Relaxed structures from a DFT study of the reaction SnCl4(g) + H* → SnCl3* + HCl(g) (exchange with a surface group; the two bonds swap partners) at a surface Si atom on H-covered Si(111)

They can include metastable forms, forms that only their symmetry keeps from distorting, and reference structures, such as a clean host or a free molecule. Many lattices were held, and may come from another functional. Learned potentials proposed many of the starting structures, and made any amorphous part.

A slab (4 Cl, 18 H, 72 Si and 1 Sn atoms), relaxed in r2SCAN+rVV10 with the first 27 atoms held:
95
Lattice="11.5311 0 0 -5.7655 9.9862 0 0 0 32.5" pbc="T T F"
H 0 0 6
H 3.844 0 6
H 7.687 0 6
H -1.922 3.329 6
H 1.922 3.329 6
H 5.765 3.329 6
H -3.844 6.657 6
H 0 6.657 6
H 3.844 6.657 6
Si 0 0 7.49
Si 3.844 0 7.49
Si 7.687 0 7.49
Si -1.922 3.329 7.49
Si 1.922 3.329 7.49
Si 5.765 3.329 7.49
Si -3.844 6.657 7.49
Si 0 6.657 7.49
Si 3.844 6.657 7.49
Si 0 2.219 8.275
Si 3.844 2.219 8.275
Si 7.687 2.219 8.275
Si -1.922 5.548 8.275
Si 1.922 5.548 8.275
Si 5.766 5.548 8.275
Si -3.844 8.877 8.275
Si 0 8.877 8.275
Si 3.844 8.877 8.275
Si 0.001 2.219 10.623
Si 3.845 2.219 10.623
Si 7.688 2.219 10.622
Si -1.921 5.547 10.622
Si 1.923 5.547 10.623
Si 5.766 5.547 10.623
Si -3.843 8.876 10.623
Si 0.002 8.876 10.622
Si 3.844 8.875 10.623
Si 1.924 1.109 11.406
Si 5.767 1.108 11.406
Si 9.611 1.108 11.405
Si 0.002 4.437 11.408
Si 3.843 4.438 11.409
Si 7.689 4.438 11.405
Si -1.92 7.766 11.405
Si 1.924 7.766 11.409
Si 5.766 7.765 11.406
Si 1.926 1.109 13.757
Si 5.768 1.107 13.756
Si 9.611 1.107 13.756
Si 0.004 4.436 13.76
Si 3.844 4.437 13.762
Si 7.691 4.437 13.755
Si -1.92 7.765 13.755
Si 1.925 7.764 13.761
Si 5.767 7.763 13.757
Si -1.919 3.327 14.541
Si 5.769 3.326 14.537
Si -3.84 6.655 14.54
Si 0.002 6.656 14.544
Si -5.762 9.983 14.537
Si -1.918 9.983 14.54
Si 1.924 9.984 14.542
Si 1.924 3.325 14.55
Si 3.848 6.656 14.55
Si -1.921 3.327 16.89
Si 1.924 3.319 16.904
Si 5.77 3.326 16.886
Si -3.841 6.656 16.889
Si -0.003 6.658 16.895
Si 3.851 6.658 16.904
Si -5.763 9.983 16.886
Si -1.919 9.983 16.889
Si 1.923 9.985 16.892
Si 1.923 5.545 17.638
Si -0.004 2.212 17.654
Si 3.854 2.213 17.653
Si 7.69 2.217 17.653
Si -1.922 5.545 17.656
Si 5.774 5.541 17.654
Si -3.842 8.875 17.651
Si 0.003 8.876 17.657
Si 3.847 8.88 17.656
H -0.021 2.199 19.148
H 3.876 2.201 19.147
H 7.688 2.22 19.148
H 5.793 5.53 19.148
H 1.912 5.552 19.132
H -3.843 8.876 19.147
H -1.931 5.541 19.151
H 0.001 8.883 19.152
H 3.852 8.898 19.151
Cl 1.975 3.301 21.306
Cl 3.832 6.589 21.349
Cl 0.066 6.542 21.479
Sn 1.987 5.453 22.114
Cl 2.075 5.37 24.409

A slab (4 Cl, 18 H, 72 Si and 1 Sn atoms), relaxed in r2SCAN+rVV10 with the first 27 atoms held:
95
Lattice="11.5311 0 0 -5.7655 9.9862 0 0 0 32.5" pbc="T T F"
H 0 0 6
H 3.844 0 6
H 7.687 0 6
H -1.922 3.329 6
H 1.922 3.329 6
H 5.765 3.329 6
H -3.844 6.657 6
H 0 6.657 6
H 3.844 6.657 6
Si 0 0 7.49
Si 3.844 0 7.49
Si 7.687 0 7.49
Si -1.922 3.329 7.49
Si 1.922 3.329 7.49
Si 5.765 3.329 7.49
Si -3.844 6.657 7.49
Si 0 6.657 7.49
Si 3.844 6.657 7.49
Si 0 2.219 8.275
Si 3.844 2.219 8.275
Si 7.687 2.219 8.275
Si -1.922 5.548 8.275
Si 1.922 5.548 8.275
Si 5.766 5.548 8.275
Si -3.844 8.877 8.275
Si 0 8.877 8.275
Si 3.844 8.877 8.275
Si -0.001 2.222 10.623
Si 3.842 2.221 10.623
Si 7.688 2.218 10.617
Si -1.915 5.543 10.621
Si 1.924 5.546 10.623
Si 5.762 5.547 10.623
Si -3.845 8.876 10.631
Si 0.007 8.872 10.621
Si 3.84 8.875 10.623
Si 1.92 1.116 11.408
Si 5.767 1.106 11.393
Si 9.609 1.109 11.4
Si 0.008 4.439 11.42
Si 3.841 4.439 11.417
Si 7.691 4.438 11.393
Si -1.912 7.761 11.4
Si 1.925 7.759 11.42
Si 5.758 7.765 11.409
Si 5.767 1.105 13.735
Si 9.61 1.108 13.747
Si 7.69 4.438 13.735
Si 1.915 1.121 13.76
Si 0.011 4.423 13.78
Si 3.841 4.439 13.773
Si -1.914 7.761 13.751
Si 1.94 7.763 13.781
Si 5.75 7.765 13.76
Si 3.841 -0.001 14.506
Si 7.686 0.003 14.531
Si 11.53 -0.001 14.536
Si 5.774 3.322 14.51
Si 9.604 3.327 14.53
Si -3.846 6.659 14.506
Si 1.934 3.331 14.598
Si 0.02 6.644 14.562
Si 3.846 6.644 14.599
Si 3.811 0.011 16.838
Si 5.783 3.318 16.844
Si 7.66 6.678 16.838
Si 7.695 0.001 16.873
Si 11.515 0.006 16.88
Si 9.609 3.32 16.872
Si -0.225 6.785 16.907
Si 1.935 3.307 16.971
Si 3.869 6.656 16.972
Si 3.891 2.195 17.643
Si 7.691 2.215 17.64
Si 5.809 5.517 17.644
Si -3.857 8.883 17.64
Si -0.021 2.212 17.681
Si -2.026 5.52 17.671
Si 3.839 8.896 17.687
Si -0.029 8.978 17.67
H 0.898 6.137 17.854
Si 2.278 5.342 18.08
H 4.006 2.127 19.123
H 7.678 2.223 19.132
H 5.927 5.453 19.124
H -3.832 8.867 19.132
H -0.119 2.168 19.164
H -2.092 5.527 19.155
H -0.067 9.032 19.154
H 3.825 9 19.17
Cl 0.074 6.626 20.596
Cl 2.038 3.064 20.828
Cl 4.142 6.715 20.822
Sn 2.125 5.445 20.879
Cl 2.022 5.532 23.217

A slab (4 Cl, 18 H, 72 Si and 1 Sn atoms), relaxed in r2SCAN+rVV10 with the first 27 atoms held:
95
Lattice="11.5311 0 0 -5.7655 9.9862 0 0 0 32.5" pbc="T T F"
H 0 0 6
H 3.844 0 6
H 7.687 0 6
H -1.922 3.329 6
H 1.922 3.329 6
H 5.765 3.329 6
H -3.844 6.657 6
H 0 6.657 6
H 3.844 6.657 6
Si 0 0 7.49
Si 3.844 0 7.49
Si 7.687 0 7.49
Si -1.922 3.329 7.49
Si 1.922 3.329 7.49
Si 5.765 3.329 7.49
Si -3.844 6.657 7.49
Si 0 6.657 7.49
Si 3.844 6.657 7.49
Si 0 2.219 8.275
Si 3.844 2.219 8.275
Si 7.687 2.219 8.275
Si -1.922 5.548 8.275
Si 1.922 5.548 8.275
Si 5.766 5.548 8.275
Si -3.844 8.877 8.275
Si 0 8.877 8.275
Si 3.844 8.877 8.275
Si -0.002 2.222 10.625
Si 3.845 2.222 10.621
Si 7.687 2.219 10.617
Si -1.918 5.544 10.624
Si 1.922 5.546 10.627
Si 5.766 5.543 10.623
Si -3.841 8.88 10.625
Si 0.007 8.876 10.619
Si 3.838 8.882 10.622
Si 1.924 1.117 11.406
Si 5.766 1.107 11.398
Si 9.605 1.117 11.41
Si 0.003 4.438 11.425
Si 3.842 4.438 11.417
Si 7.693 4.432 11.406
Si -1.911 7.766 11.398
Si 1.923 7.762 11.419
Si 5.76 7.766 11.382
Si 5.765 1.104 13.744
Si -1.915 7.771 13.748
Si 5.756 7.765 13.719
Si 1.92 1.117 13.755
Si 9.605 1.119 13.762
Si -0.002 4.418 13.789
Si 3.844 4.433 13.772
Si 7.697 4.426 13.755
Si 1.937 7.769 13.778
Si 3.842 0.004 14.532
Si 7.683 0.005 14.546
Si 5.771 3.317 14.531
Si 7.682 6.661 14.476
Si 5.762 9.977 14.502
Si 1.928 3.329 14.586
Si 9.608 3.327 14.598
Si 0.015 6.645 14.55
Si 3.857 6.65 14.559
Si 11.519 0.009 16.83
Si 7.668 6.682 16.794
Si 3.807 0.016 16.878
Si 7.693 0.005 16.892
Si 5.779 3.316 16.871
Si 3.917 6.692 16.916
Si -0.254 6.799 16.885
Si -1.912 3.328 16.967
Si 1.921 3.285 16.953
Si 5.828 5.527 17.63
Si -3.875 8.875 17.624
Si -0.003 2.175 17.715
Si 3.872 2.21 17.675
Si 7.683 2.214 17.682
Si -2.038 5.555 17.71
Si 3.854 8.911 17.676
Si -0.027 8.968 17.69
H 0.901 6.149 17.805
Si 2.299 5.373 17.928
H 5.943 5.492 19.109
H -3.885 8.842 19.115
H 0.006 1.923 19.175
H 3.893 2.196 19.167
H 7.642 2.202 19.173
H -2.222 5.735 19.169
H -0.052 8.924 19.178
H 3.865 8.98 19.161
Cl -0.05 4.45 20.106
Sn 2.161 5.544 20.569
Cl 4.281 6.694 20.808
Cl 1.002 7.355 21.505
Cl 2.819 3.721 21.865

A slab (4 Cl, 18 H, 72 Si and 1 Sn atoms), relaxed in r2SCAN+rVV10 with the first 27 atoms held:
95
Lattice="11.5311 0 0 -5.7655 9.9862 0 0 0 32.5" pbc="T T F"
H 0 0 6
H 3.844 0 6
H 7.687 0 6
H -1.922 3.329 6
H 1.922 3.329 6
H 5.765 3.329 6
H -3.844 6.657 6
H 0 6.657 6
H 3.844 6.657 6
Si 0 0 7.49
Si 3.844 0 7.49
Si 7.687 0 7.49
Si -1.922 3.329 7.49
Si 1.922 3.329 7.49
Si 5.765 3.329 7.49
Si -3.844 6.657 7.49
Si 0 6.657 7.49
Si 3.844 6.657 7.49
Si 0 2.219 8.275
Si 3.844 2.219 8.275
Si 7.687 2.219 8.275
Si -1.922 5.548 8.275
Si 1.922 5.548 8.275
Si 5.766 5.548 8.275
Si -3.844 8.877 8.275
Si 0 8.877 8.275
Si 3.844 8.877 8.275
Si 0 2.22 10.623
Si 3.844 2.22 10.623
Si 7.688 2.219 10.622
Si -1.92 5.546 10.622
Si 1.921 5.547 10.623
Si 5.766 5.547 10.623
Si -3.844 8.876 10.624
Si 0.001 8.876 10.622
Si 3.842 8.877 10.622
Si 1.923 1.11 11.405
Si 5.766 1.108 11.404
Si 9.61 1.11 11.405
Si 0.001 4.437 11.413
Si 3.843 4.439 11.41
Si 7.69 4.438 11.406
Si -1.92 7.765 11.404
Si 1.923 7.765 11.408
Si 5.764 7.766 11.403
Si 1.926 1.106 13.756
Si 5.767 1.108 13.752
Si 9.612 1.111 13.755
Si 0 4.434 13.767
Si 3.845 4.438 13.763
Si 7.693 4.436 13.756
Si -1.922 7.766 13.754
Si 1.925 7.766 13.76
Si 5.767 7.767 13.753
Si 7.69 0.001 14.534
Si 1.926 3.325 14.549
Si 5.771 3.327 14.535
Si -3.844 6.656 14.535
Si 0.002 6.657 14.544
Si -5.762 9.985 14.537
Si -1.918 9.983 14.54
Si 9.61 3.325 14.555
Si 3.847 6.657 14.55
Si 0.007 -0.001 16.884
Si 7.69 0.003 16.879
Si 1.927 3.293 16.908
Si 5.775 3.325 16.881
Si 9.609 3.323 16.907
Si -3.845 6.662 16.881
Si -0.027 6.672 16.901
Si 3.875 6.673 16.911
Si -1.921 9.982 16.889
Si 1.923 5.546 17.568
Si -0.008 2.207 17.673
Si 3.869 2.209 17.661
Si 7.686 2.212 17.661
Si -1.939 5.544 17.658
Si 5.785 5.534 17.665
Si -3.842 8.875 17.658
Si 0.008 8.891 17.661
Si 3.846 8.898 17.66
H -1.96 5.571 19.146
H -0.003 2.187 19.162
H 3.891 2.202 19.152
H 7.657 2.194 19.152
H 5.799 5.522 19.157
H -3.843 8.871 19.151
H 0.016 8.902 19.153
H 3.843 8.924 19.151
Sn 1.935 5.534 20.173
Cl 1.993 3.423 21.17
Cl 0.029 6.495 21.184
Cl 3.697 6.686 21.18
Cl -1.974 3.426 21.27
H -1.224 4.467 21.409

A slab (4 Cl, 18 H, 72 Si and 1 Sn atoms), relaxed in r2SCAN+rVV10 with the first 27 atoms held:
95
Lattice="11.5311 0 0 -5.7655 9.9862 0 0 0 32.5" pbc="T T F"
H 0 0 6
H 3.844 0 6
H 7.687 0 6
H -1.922 3.329 6
H 1.922 3.329 6
H 5.765 3.329 6
H -3.844 6.657 6
H 0 6.657 6
H 3.844 6.657 6
Si 0 0 7.49
Si 3.844 0 7.49
Si 7.687 0 7.49
Si -1.922 3.329 7.49
Si 1.922 3.329 7.49
Si 5.765 3.329 7.49
Si -3.844 6.657 7.49
Si 0 6.657 7.49
Si 3.844 6.657 7.49
Si 0 2.219 8.275
Si 3.844 2.219 8.275
Si 7.687 2.219 8.275
Si -1.922 5.548 8.275
Si 1.922 5.548 8.275
Si 5.766 5.548 8.275
Si -3.844 8.877 8.275
Si 0 8.877 8.275
Si 3.844 8.877 8.275
Si 0.001 2.22 10.623
Si 3.844 2.22 10.623
Si 7.688 2.219 10.622
Si -1.92 5.547 10.622
Si 1.923 5.548 10.622
Si 5.766 5.547 10.623
Si -3.843 8.877 10.623
Si 0.001 8.876 10.622
Si 3.844 8.876 10.623
Si 1.923 1.11 11.405
Si 5.767 1.109 11.406
Si 9.611 1.109 11.405
Si 0.002 4.438 11.408
Si 3.844 4.439 11.409
Si 7.689 4.438 11.406
Si -1.92 7.766 11.405
Si 1.923 7.766 11.408
Si 5.767 7.767 11.405
Si 1.926 1.109 13.756
Si 5.768 1.108 13.756
Si 9.612 1.108 13.756
Si 0.004 4.437 13.76
Si 3.845 4.438 13.761
Si 7.691 4.438 13.756
Si -1.918 7.765 13.756
Si 1.925 7.765 13.76
Si 5.769 7.765 13.755
Si -1.919 3.327 14.541
Si 1.925 3.326 14.547
Si 5.769 3.327 14.54
Si -3.84 6.656 14.54
Si 0.002 6.657 14.547
Si 3.849 6.657 14.547
Si -5.761 9.984 14.538
Si -1.918 9.984 14.54
Si 1.925 9.985 14.541
Si -1.919 3.326 16.89
Si 1.926 3.319 16.899
Si 5.771 3.326 16.89
Si -3.839 6.655 16.889
Si 0 6.657 16.9
Si 3.853 6.658 16.899
Si -5.761 9.983 16.887
Si -1.917 9.982 16.889
Si 1.925 9.985 16.891
Si 1.928 5.544 17.638
Si 0 2.213 17.654
Si 3.853 2.213 17.654
Si 7.692 2.217 17.653
Si -1.921 5.542 17.655
Si 5.775 5.543 17.655
Si -3.839 8.874 17.651
Si 0.005 8.878 17.657
Si 3.848 8.879 17.654
H -0.012 2.204 19.149
H 3.866 2.204 19.149
H 7.692 2.217 19.149
H -1.935 5.535 19.15
H 1.93 5.541 19.132
H 5.787 5.536 19.15
H -3.84 8.875 19.147
H 3.851 8.893 19.148
H 0.004 8.891 19.151
Cl 1.958 3.33 21.406
Cl 0.058 6.586 21.402
Cl 3.829 6.607 21.404
Sn 1.949 5.508 22.14
Cl 1.952 5.511 24.438

A slab (3 Cl, 17 H, 72 Si and 1 Sn atoms), relaxed in r2SCAN+rVV10 with the first 27 atoms held:
93
Lattice="11.5311 0 0 -5.7655 9.9862 0 0 0 32.5" pbc="T T F"
H 0 0 6
H 3.844 0 6
H 7.687 0 6
H -1.922 3.329 6
H 1.922 3.329 6
H 5.765 3.329 6
H -3.844 6.657 6
H 0 6.657 6
H 3.844 6.657 6
Si 0 0 7.49
Si 3.844 0 7.49
Si 7.687 0 7.49
Si -1.922 3.329 7.49
Si 1.922 3.329 7.49
Si 5.765 3.329 7.49
Si -3.844 6.657 7.49
Si 0 6.657 7.49
Si 3.844 6.657 7.49
Si 0 2.219 8.275
Si 3.844 2.219 8.275
Si 7.687 2.219 8.275
Si -1.922 5.548 8.275
Si 1.922 5.548 8.275
Si 5.766 5.548 8.275
Si -3.844 8.877 8.275
Si 0 8.877 8.275
Si 3.844 8.877 8.275
Si 0.002 2.216 10.622
Si 3.846 2.217 10.622
Si 7.69 2.217 10.622
Si -1.92 5.545 10.623
Si 1.925 5.546 10.622
Si 5.766 5.546 10.623
Si -3.841 8.873 10.623
Si 0.002 8.874 10.623
Si 3.845 8.873 10.622
Si 1.926 1.107 11.405
Si 5.768 1.106 11.402
Si 9.612 1.107 11.402
Si 0.004 4.435 11.409
Si 3.845 4.436 11.409
Si 7.69 4.437 11.403
Si -1.917 7.763 11.405
Si 1.924 7.763 11.409
Si 5.766 7.764 11.405
Si 1.927 1.105 13.756
Si 5.768 1.105 13.75
Si 9.614 1.104 13.751
Si 0.003 4.432 13.763
Si 3.846 4.436 13.761
Si 7.691 4.434 13.752
Si -1.921 7.764 13.755
Si 1.925 7.763 13.762
Si 5.77 7.764 13.756
Si 1.925 3.322 14.548
Si 5.771 3.324 14.534
Si 9.611 3.322 14.537
Si -3.841 6.652 14.539
Si 0.001 6.654 14.546
Si -5.76 9.982 14.537
Si -1.918 9.982 14.539
Si 1.925 9.985 14.533
Si 3.849 6.653 14.55
Si 7.691 0 16.879
Si 1.928 3.294 16.907
Si 5.775 3.321 16.879
Si 9.612 3.322 16.882
Si -3.841 6.655 16.888
Si -0.024 6.668 16.904
Si 3.873 6.667 16.909
Si -5.757 9.981 16.885
Si -1.92 9.979 16.887
Si 1.924 5.543 17.578
Si -0.01 2.207 17.662
Si 3.869 2.206 17.661
Si 7.693 2.214 17.651
Si -1.932 5.533 17.66
Si 5.785 5.531 17.662
Si -3.84 8.871 17.66
Si 0.008 8.89 17.661
Si 3.846 8.892 17.659
H 7.691 2.214 19.145
H 3.841 8.916 19.149
H -0.025 2.2 19.154
H 3.889 2.202 19.152
H -1.947 5.525 19.152
H 5.8 5.515 19.154
H -3.842 8.869 19.153
H 0.013 8.908 19.153
Sn 1.927 5.554 20.182
Cl 3.746 6.659 21.149
Cl 1.969 3.432 21.161
Cl 0.071 6.58 21.166
